Relaxed structures: I41md TaP(103) on R-3m KSmS2(10-11)

5 cells of TaP(103) on 4 of KSmS2(10-11), with [31-1] along [01-1-1]; the film is strained by −0.4% and −2.6% in the plane and +1.3% along its normal. The learned potential PET-MAD placed the film on the substrate, for up to three pairs of terminations. DFT then relaxed up to 6 Å on each side of the interface, with the rest of the substrate held and the rest of the film rigid, and the same atoms of each slab alone.

The interface (24 K, 50 P, 48 S, 24 Sm and 50 Ta atoms), relaxed in r2SCAN+rVV10:
196
Lattice="-2.0572 7.3825 0 -14.4002 -7.3825 0 0 0 48" pbc="T T F"
K -12.368 -3.046 7.423
K -6.197 4.337 7.423
S -14.362 -0.883 8.262
S -10.326 -0.942 8.294
S -6.133 -0.883 8.262
S -2.097 -0.942 8.294
Sm -14.418 -7.011 9.306
Sm -8.247 0.372 9.306
Sm -12.328 0.457 9.36
Sm -4.099 0.457 9.36
S -12.364 -5.15 10.037
S -6.192 2.232 10.037
S -10.265 2.164 10.1
S -2.036 2.164 10.1
K -14.449 -2.87 10.773
K -10.236 -2.884 10.791
K -6.22 -2.87 10.773
K -4.064 4.499 10.791
S -12.355 -0.536 11.798
S -8.217 -0.539 11.784
S -4.126 -0.536 11.798
S -2.046 6.843 11.784
Sm -12.346 -6.211 12.619
Sm -10.281 1.152 12.63
Sm -6.174 1.172 12.619
Sm -2.052 1.152 12.63
S -14.4 -4.581 13.493
S -10.286 -4.581 13.493
S -8.229 2.801 13.493
S -4.114 2.801 13.493
K -12.343 -2.293 14.324
K -8.229 -2.293 14.324
K -6.171 5.09 14.324
K -2.057 5.09 14.324
S -14.4 -0.004 15.154
S -10.286 -0.005 15.154
S -6.171 -0.004 15.154
S -2.057 -0.004 15.154
Sm -14.4 -5.698 16.082
Sm -12.343 1.685 16.082
Sm -8.229 1.685 16.082
Sm -4.114 1.685 16.082
S -12.343 -4.008 17.01
S -8.229 -4.008 17.01
S -6.171 3.374 17.01
S -2.057 3.374 17.01
K -14.4 -1.72 17.84
K -10.286 -1.72 17.84
K -6.171 -1.72 17.84
K -4.114 5.663 17.84
S -14.4 -6.814 18.671
S -12.343 0.569 18.671
S -8.229 0.569 18.671
S -4.114 0.569 18.671
Sm -12.343 -5.124 19.599
Sm -10.286 2.258 19.599
Sm -6.171 2.258 19.599
Sm -2.057 2.258 19.599
S -14.4 -3.435 20.527
S -10.286 -3.435 20.527
S -8.229 3.948 20.527
S -4.114 3.948 20.527
K -12.343 -1.146 21.357
K -8.229 -1.147 21.357
K -4.114 -1.146 21.357
K -2.057 6.236 21.357
S -12.343 -6.241 22.188
S -10.286 1.142 22.188
S -6.171 1.142 22.188
S -2.057 1.142 22.188
Sm -14.397 -4.568 23.125
Sm -10.299 -4.534 23.105
Sm -8.222 2.81 23.125
Sm -4.109 2.801 23.1
S -8.24 -2.929 24.035
S -12.385 -2.836 24.127
S -6.118 4.433 24.137
S -2.044 4.446 24.058
K -6.245 -0.669 24.789
K -14.5 -0.589 24.784
K -10.252 -0.598 24.758
K -1.881 -0.67 24.872
S -4.061 1.536 25.531
S -8.294 1.538 25.624
S -12.434 1.821 25.641
S -14.316 -5.723 25.699
Sm -8.147 -4.058 26.625
Sm -6.219 3.056 26.604
Sm -2.009 3.198 26.615
Sm -12.424 -3.96 26.697
S -6.093 -2.551 27.164
S -10.193 -2.309 27.324
S -14.803 -2.129 27.445
K -3.888 -0.658 27.48
K -12.475 -0.269 27.52
S -4.093 4.464 27.702
P -12.812 -3.149 29.517
P -10.075 -1.633 29.506
P -7.209 -0.132 29.509
P -1.443 2.8 29.503
P -4.396 1.374 29.581
Ta -15.101 -2.248 30.035
P -10.564 2.807 30.043
P -16.403 -0.107 30.141
P -13.459 1.288 30.144
Ta -3.745 3.677 30.058
P -7.695 4.277 30.192
Ta -9.415 0.589 30.311
P -4.933 5.865 30.283
Ta -12.228 -0.908 30.433
Ta -6.594 2.071 30.354
Ta -13.695 -5.165 30.79
Ta -10.755 -3.738 30.83
Ta -7.923 -2.223 30.778
Ta -2.219 0.788 30.833
Ta -5.119 -0.726 30.872
P -2.388 4.657 31.963
P -13.967 -1.269 32.088
P -8.193 1.72 32.15
P -5.262 3.213 32.081
P -11.03 0.263 32.164
P -12.44 -4.1 32.7
P -9.554 -2.6 32.697
P -6.701 -1.148 32.72
Ta -16.219 -0.385 32.669
P -3.797 0.349 32.729
Ta -13.333 1.083 32.678
P -0.911 1.819 32.695
Ta -10.447 2.598 32.677
Ta -7.549 4.056 32.717
Ta -4.665 5.535 32.713
Ta -14.73 -3.235 33.341
Ta -3.183 2.698 33.347
Ta -11.844 -1.761 33.356
Ta -8.955 -0.271 33.376
Ta -6.075 1.213 33.352
P -14.939 0.685 34.587
P -12.055 2.167 34.586
P -9.181 3.642 34.596
P -6.293 5.127 34.607
P -3.406 6.603 34.6
Ta -12.27 -4.358 35.227
Ta -9.389 -2.882 35.227
P -13.451 -2.15 35.246
Ta -6.51 -1.405 35.227
P -10.571 -0.674 35.246
Ta -3.629 0.072 35.227
P -7.691 0.803 35.246
Ta -0.749 1.548 35.227
P -4.811 2.279 35.246
P -1.931 3.756 35.246
Ta -15.722 -1.294 35.883
Ta -12.842 0.182 35.883
Ta -9.962 1.659 35.883
Ta -7.082 3.135 35.883
Ta -4.202 4.612 35.883
P -13.878 -4.776 37.124
P -10.998 -3.3 37.124
P -8.118 -1.823 37.124
P -5.238 -0.347 37.124
P -2.358 1.13 37.124
Ta -13.289 -2.414 37.742
Ta -10.409 -0.937 37.742
P -14.486 -0.166 37.736
Ta -7.528 0.539 37.742
P -11.606 1.311 37.736
Ta -4.648 2.016 37.742
P -8.726 2.787 37.736
Ta -1.768 3.492 37.742
P -5.846 4.264 37.736
P -2.966 5.74 37.736
Ta -11.82 -5.221 38.552
Ta -8.94 -3.744 38.552
Ta -6.06 -2.268 38.552
Ta -3.18 -0.791 38.552
Ta -0.3 0.685 38.552
P -14.94 -2.748 39.651
P -12.06 -1.272 39.651
P -9.18 0.205 39.651
P -6.3 1.681 39.651
P -3.42 3.158 39.651
Ta -14.304 -0.462 40.106
Ta -11.424 1.015 40.106
Ta -8.544 2.491 40.106
Ta -5.664 3.968 40.106
Ta -2.784 5.444 40.106
Ta -12.771 -3.413 40.505
Ta -9.891 -1.937 40.505
Ta -7.011 -0.46 40.505
Ta -4.131 1.016 40.505
Ta -1.251 2.493 40.505
P -13.361 -5.8 40.71
P -10.481 -4.323 40.71
P -7.601 -2.847 40.71
P -4.721 -1.37 40.71
P -1.841 0.106 40.71

The slab of R-3m KSmS2(10-11) alone (24 K, 48 S and 24 Sm atoms), relaxed in r2SCAN+rVV10:
96
Lattice="-2.0572 7.3825 0 -14.4002 -7.3825 0 0 0 34.56" pbc="T T F"
K -12.368 -3.046 6.852
K -6.197 4.337 6.852
S -14.362 -0.883 7.691
S -10.326 -0.942 7.723
S -6.133 -0.883 7.691
S -2.097 -0.942 7.723
Sm -14.418 -7.011 8.736
Sm -8.247 0.372 8.736
Sm -12.328 0.457 8.79
Sm -4.099 0.457 8.79
S -12.364 -5.15 9.466
S -10.265 2.164 9.529
S -6.192 2.232 9.466
S -2.036 2.164 9.529
K -14.449 -2.87 10.202
K -10.236 -2.884 10.22
K -6.22 -2.87 10.202
K -4.064 4.499 10.22
S -12.355 -0.536 11.228
S -8.217 -0.539 11.214
S -4.126 -0.536 11.228
S -2.046 6.843 11.214
Sm -12.346 -6.211 12.048
Sm -6.174 1.172 12.048
Sm -10.281 1.152 12.06
Sm -2.052 1.152 12.06
S -14.4 -4.581 12.923
S -10.286 -4.581 12.923
S -8.229 2.801 12.923
S -4.114 2.801 12.923
K -12.343 -2.293 13.753
K -8.229 -2.293 13.753
K -6.171 5.09 13.753
K -2.057 5.09 13.753
S -14.4 -0.004 14.583
S -10.286 -0.005 14.583
S -6.171 -0.004 14.583
S -2.057 -0.004 14.583
Sm -14.4 -5.698 15.511
Sm -12.343 1.685 15.511
Sm -8.229 1.685 15.511
Sm -4.114 1.685 15.511
S -12.343 -4.008 16.439
S -8.229 -4.008 16.439
S -6.171 3.374 16.439
S -2.057 3.374 16.439
K -14.4 -1.72 17.27
K -10.286 -1.72 17.27
K -6.171 -1.72 17.27
K -4.114 5.663 17.27
S -14.4 -6.814 18.1
S -12.343 0.569 18.1
S -8.229 0.569 18.1
S -4.114 0.569 18.1
Sm -12.343 -5.124 19.028
Sm -10.286 2.258 19.028
Sm -6.171 2.258 19.028
Sm -2.057 2.258 19.028
S -14.4 -3.435 19.956
S -10.286 -3.435 19.956
S -8.229 3.948 19.956
S -4.114 3.948 19.956
K -12.343 -1.146 20.786
K -8.229 -1.147 20.786
K -4.114 -1.146 20.786
K -2.057 6.236 20.786
S -12.343 -6.241 21.617
S -10.286 1.142 21.617
S -6.171 1.142 21.617
S -2.057 1.142 21.617
Sm -14.403 -4.571 22.536
Sm -10.283 -4.589 22.54
Sm -8.232 2.812 22.536
Sm -4.111 2.794 22.54
S -12.331 -2.828 23.395
S -8.24 -2.824 23.407
S -6.159 4.554 23.396
S -2.069 4.558 23.407
K -14.443 -0.516 24.392
K -10.243 -0.531 24.409
K -6.214 -0.517 24.392
K -2.014 -0.531 24.41
S -14.425 -5.6 25.119
S -8.254 1.782 25.118
S -12.321 1.715 25.192
S -4.092 1.715 25.192
Sm -12.358 -3.842 25.884
Sm -8.212 -3.762 25.93
Sm -6.186 3.54 25.884
Sm -2.04 3.62 25.93
S -14.359 -2.384 26.966
S -10.324 -2.44 26.999
S -6.13 -2.385 26.966
S -4.153 4.942 26.999
K -12.319 -0.292 27.83
K -4.09 -0.292 27.828

The strained slab of I41md TaP(103) alone (50 P and 50 Ta atoms), relaxed in r2SCAN+rVV10:
100
Lattice="-2.0572 7.3825 0 -14.4002 -7.3825 0 0 0 25.6" pbc="T T F"
P -12.961 -3.12 7.198
P -10.081 -1.643 7.198
P -7.202 -0.167 7.198
P -4.321 1.31 7.198
P -1.441 2.786 7.198
P -16.344 -0.204 7.832
P -13.463 1.272 7.833
P -10.584 2.749 7.832
P -7.703 4.225 7.832
P -4.823 5.702 7.832
Ta -15.162 -2.39 8.021
Ta -12.282 -0.913 8.021
Ta -9.402 0.564 8.021
Ta -6.522 2.04 8.021
Ta -3.642 3.517 8.021
Ta -13.69 -5.223 8.468
Ta -10.81 -3.747 8.468
Ta -7.93 -2.27 8.468
Ta -5.05 -0.794 8.468
Ta -2.17 0.683 8.468
P -13.924 -1.273 9.819
P -11.044 0.203 9.82
P -8.164 1.68 9.82
P -5.284 3.156 9.82
P -2.404 4.633 9.82
P -12.434 -4.134 10.368
P -9.554 -2.657 10.368
P -6.674 -1.181 10.368
Ta -16.201 -0.41 10.375
P -3.793 0.296 10.368
Ta -13.321 1.067 10.375
P -0.913 1.772 10.368
Ta -10.441 2.543 10.375
Ta -7.561 4.02 10.375
Ta -4.681 5.496 10.375
Ta -14.707 -3.274 11.034
Ta -11.827 -1.797 11.034
Ta -8.947 -0.321 11.034
Ta -6.067 1.156 11.034
Ta -3.187 2.632 11.034
P -14.932 0.657 12.278
P -12.052 2.133 12.278
P -9.172 3.61 12.278
P -6.292 5.086 12.278
P -3.412 6.563 12.278
Ta -12.265 -4.397 12.903
Ta -9.385 -2.921 12.903
P -13.447 -2.19 12.922
Ta -6.505 -1.444 12.903
P -10.567 -0.713 12.922
Ta -3.625 0.032 12.903
P -7.687 0.763 12.922
Ta -0.745 1.509 12.903
P -4.807 2.24 12.922
P -1.927 3.716 12.922
Ta -15.717 -1.334 13.559
Ta -12.837 0.143 13.559
Ta -9.957 1.619 13.559
Ta -7.077 3.096 13.559
Ta -4.197 4.572 13.559
P -13.873 -4.816 14.799
P -10.994 -3.339 14.799
P -8.114 -1.863 14.799
P -5.233 -0.386 14.799
P -2.353 1.09 14.799
Ta -13.284 -2.453 15.417
Ta -10.404 -0.977 15.417
P -14.481 -0.205 15.412
Ta -7.524 0.5 15.417
P -11.601 1.271 15.412
Ta -4.644 1.976 15.417
P -8.721 2.748 15.412
Ta -1.764 3.453 15.417
P -5.841 4.224 15.412
P -2.961 5.701 15.412
Ta -11.816 -5.26 16.228
Ta -8.936 -3.784 16.228
Ta -6.056 -2.307 16.228
Ta -3.176 -0.831 16.228
Ta -0.296 0.646 16.228
P -14.935 -2.787 17.327
P -12.055 -1.311 17.327
P -9.175 0.166 17.327
P -6.295 1.642 17.327
P -3.415 3.119 17.327
Ta -14.3 -0.501 17.782
Ta -11.419 0.975 17.782
Ta -8.54 2.452 17.782
Ta -5.659 3.929 17.782
Ta -2.779 5.405 17.782
Ta -12.766 -3.453 18.181
Ta -9.886 -1.976 18.181
Ta -7.006 -0.499 18.181
Ta -4.126 0.977 18.181
Ta -1.246 2.454 18.181
P -13.357 -5.839 18.386
P -10.477 -4.362 18.386
P -7.597 -2.886 18.386
P -4.717 -1.409 18.386
P -1.837 0.067 18.386
